Relaxed crystal structures

RbNaS (P4/nmm), relaxed in HSE06:
{"group": "P4/nmm", "origin": 2, "cell": {"a": 4.702, "c": 7.572}, "sites": [["Rb", "2c", 0.25, 0.25, 0.3499], ["Na", "2a", 0.75, 0.25, 0], ["S", "2c", 0.25, 0.25, 0.7944]]}

RbZnP (P63/mmc), relaxed in HSE06:
{"group": "P6_3/mmc", "cell": {"a": 4.113, "c": 10.884}, "sites": [["Rb", "2a", 0, 0, 0], ["Zn", "2d", "1/3", "2/3", 0.75], ["P", "2c", "1/3", "2/3", 0.25]]}

RbBeP (P63/mmc), relaxed in HSE06:
{"group": "P6_3/mmc", "cell": {"a": 3.757, "c": 10.976}, "sites": [["Rb", "2a", 0, 0, 0], ["Be", "2d", "1/3", "2/3", 0.75], ["P", "2c", "1/3", "2/3", 0.25]]}

CsRbO (F-43m), relaxed in HSE06:
{"group": "F-43m", "cell": {"a": 6.988}, "sites": [["Rb", "4c", 0.25, 0.25, 0.25], ["Cs", "4d", 0.75, 0.75, 0.75], ["O", "4a", 0, 0, 0]]}

CsRbO (R3m), relaxed in HSE06:
{"group": "R3m", "cell": {"a": 4.228, "c": 20}, "sites": [["Cs", "3a", 0, 0, 0.2513], ["Rb", "3a", 0, 0, 0.7221], ["O", "3a", 0, 0, -0.0091]]}

CsRbO (R-3m), relaxed in HSE06:
{"group": "R-3m", "cell": {"a": 4.287, "c": 37.234}, "sites": [["Cs", "6c", 0, 0, 0.1109], ["Rb", "6c", 0, 0, 0.3722], ["O", "6c", 0, 0, 0.2616]]}

RbBeSb (P63/mmc), relaxed in HSE06:
{"group": "P6_3/mmc", "cell": {"a": 4.221, "c": 11.54}, "sites": [["Rb", "2a", 0, 0, 0], ["Be", "2d", "1/3", "2/3", 0.75], ["Sb", "2c", "1/3", "2/3", 0.25]]}

RbKO (F-43m), relaxed in HSE06:
{"group": "F-43m", "cell": {"a": 6.599}, "sites": [["Rb", "4c", 0.25, 0.25, 0.25], ["K", "4d", 0.75, 0.75, 0.75], ["O", "4a", 0, 0, 0]]}

Rb2S (Fm-3m), relaxed in HSE06:
{"group": "Fm-3m", "cell": {"a": 7.782}, "sites": [["Rb", "8c", 0.25, 0.25, 0.25], ["S", "4a", 0, 0, 0]]}
